Relaxed point defects in Ba2Y2O5 (C2/m)

Each is one defect in a periodic cell, named by the atoms that it adds and removes. Nearby atoms may have rearranged, and its site needn't be the most stable one. Unless it was free, the lattice is the bulk crystal's, which may come from another functional.

One interstitial O atom (Ba16O41Y16, charge -2), relaxed in r2SCAN:
73
Lattice="3.9297 -8.5982 -5.8923 -3.9297 -8.5982 5.8923 -12.3456 0 0.0025" pbc="T T T"
Ba -3.933 -8.591 -5.746
O -0.008 -10.75 -4.265
O -4.7 -10.746 -4.313
O 1.598 -8.373 -4.322
O -4.705 -6.399 -4.29
O -7.943 -10.75 -3.689
O -1.875 -8.578 -3.657
O -7.933 -6.473 -3.592
Y -2.32 -10.75 -3.468
Y -8.604 -8.581 -3.489
Y -2.451 -6.453 -3.475
Y 0.27 -12.7 -2.651
Y 0.271 -8.799 -2.65
Y -5.862 -10.749 -2.478
Y -5.893 -6.447 -2.426
Y 0.238 -4.355 -2.413
O -0.371 -6.544 -2.296
O -6.557 -4.319 -2.26
O -6.533 -12.882 -2.248
O -6.536 -8.615 -2.246
O -0.557 -10.748 -1.815
O -9.881 -12.781 -1.669
O -9.881 -8.725 -1.67
O -3.689 -10.754 -1.63
O -3.677 -6.469 -1.637
O -9.877 -4.356 -1.597
Ba -10.659 -14.957 -0.171
Ba -10.66 -6.543 -0.169
Ba -10.659 -2.153 -0.183
O -6.311 -2.152 -0.156
Ba -4.482 -12.911 -0.135
Ba -10.747 -10.751 -0.051
Ba -4.482 -8.59 -0.134
Ba -4.461 -4.201 -0.127
O -12.303 -17.158 -0.016
O -6.161 -15.021 0
O -6.161 -6.478 0.001
O -12.304 -4.342 -0.017
Ba -1.67 -14.976 0.085
Ba -7.87 -12.856 0.114
O -6.13 -10.749 0.052
Ba -7.87 -8.642 0.118
Ba -1.669 -6.522 0.086
Ba -7.866 -4.307 0.143
O -12.272 -12.903 0.219
O -12.271 -8.596 0.22
Ba -1.723 -2.151 0.241
Ba -1.786 -10.747 0.318
O -2.49 -12.94 1.644
O -8.626 -10.747 1.6
O -2.49 -8.552 1.643
O -8.634 -6.492 1.602
O -2.329 -4.522 1.57
O -5.805 -4.325 2.234
O -5.728 -12.906 2.279
O -5.726 -8.595 2.279
O -11.864 -6.43 2.302
O -11.957 -10.75 2.392
Y -6.381 -6.45 2.418
Y -12.533 -4.32 2.405
Y -12.544 -12.932 2.474
Y -6.357 -10.749 2.453
Y -12.545 -8.568 2.473
Y -9.885 -10.749 3.454
Y -3.69 -8.545 3.478
Y -9.823 -6.454 3.466
O -4.293 -10.749 3.609
O -10.487 -8.581 3.633
O -4.299 -6.355 3.596
O -7.613 -10.754 4.234
O -13.806 -8.553 4.297
O -7.608 -6.439 4.256
Ba -8.392 -8.701 5.766

One interstitial O atom (Ba16O41Y16, charge -1, atomic moments summing to 0.9 μB), loosely relaxed in r2SCAN:
73
Lattice="3.9297 -8.5982 -5.8923 -3.9297 -8.5982 5.8923 -12.3456 0 0.0025" pbc="T T T"
Ba -3.944 -8.59 -5.754
O -4.698 -10.746 -4.296
O 1.57 -8.376 -4.305
O -4.7 -6.405 -4.283
O -0.05 -10.749 -4.063
O -7.961 -10.75 -3.664
O -1.873 -8.565 -3.628
O -7.941 -6.451 -3.624
Y -2.398 -10.749 -3.492
Y -8.603 -8.574 -3.485
Y -2.47 -6.438 -3.466
Y 0.282 -12.835 -2.574
Y 0.282 -8.662 -2.574
Y -5.885 -10.749 -2.462
Y -5.906 -6.44 -2.432
Y 0.247 -4.32 -2.426
O -6.545 -12.894 -2.258
O -6.548 -8.604 -2.257
O -0.367 -6.495 -2.286
O -6.571 -4.31 -2.25
O -0.476 -10.747 -1.983
O -9.869 -12.836 -1.658
O -9.87 -8.671 -1.66
O -3.679 -10.754 -1.627
O -3.69 -6.436 -1.624
O -9.866 -4.337 -1.617
Ba -10.645 -14.997 -0.156
Ba -10.646 -6.505 -0.156
Ba -10.652 -2.152 -0.162
Ba -4.477 -12.906 -0.138
Ba -10.682 -10.75 -0.086
Ba -4.477 -8.596 -0.139
Ba -4.47 -4.256 -0.104
O -6.27 -2.151 -0.095
O -12.308 -17.18 -0.007
O -6.167 -15.034 0
O -6.141 -10.75 0.024
O -6.167 -6.465 0
O -12.307 -4.319 -0.007
Ba -1.668 -14.983 0.087
O -12.29 -12.885 0.107
Ba -7.858 -12.865 0.116
O -12.29 -8.615 0.108
Ba -7.859 -8.633 0.117
Ba -1.668 -6.514 0.088
Ba -7.872 -4.309 0.137
Ba -1.741 -10.748 0.225
Ba -1.707 -2.151 0.231
O -2.474 -12.891 1.624
O -8.618 -10.747 1.627
O -2.474 -8.601 1.624
O -8.63 -6.487 1.609
O -2.358 -4.518 1.586
O -5.728 -12.896 2.265
O -11.924 -10.75 2.328
O -5.726 -8.604 2.265
O -11.87 -6.451 2.27
O -5.803 -4.335 2.265
Y -12.549 -12.91 2.445
Y -12.549 -8.59 2.444
Y -6.399 -6.462 2.425
Y -12.532 -4.328 2.409
Y -6.377 -10.749 2.463
Y -9.873 -10.75 3.471
Y -3.682 -8.582 3.467
Y -9.835 -6.463 3.461
O -4.326 -10.749 3.648
O -10.501 -8.592 3.643
O -4.295 -6.404 3.605
O -7.608 -10.754 4.289
O -13.796 -8.573 4.275
O -7.619 -6.471 4.268
Ba -8.399 -8.646 5.788
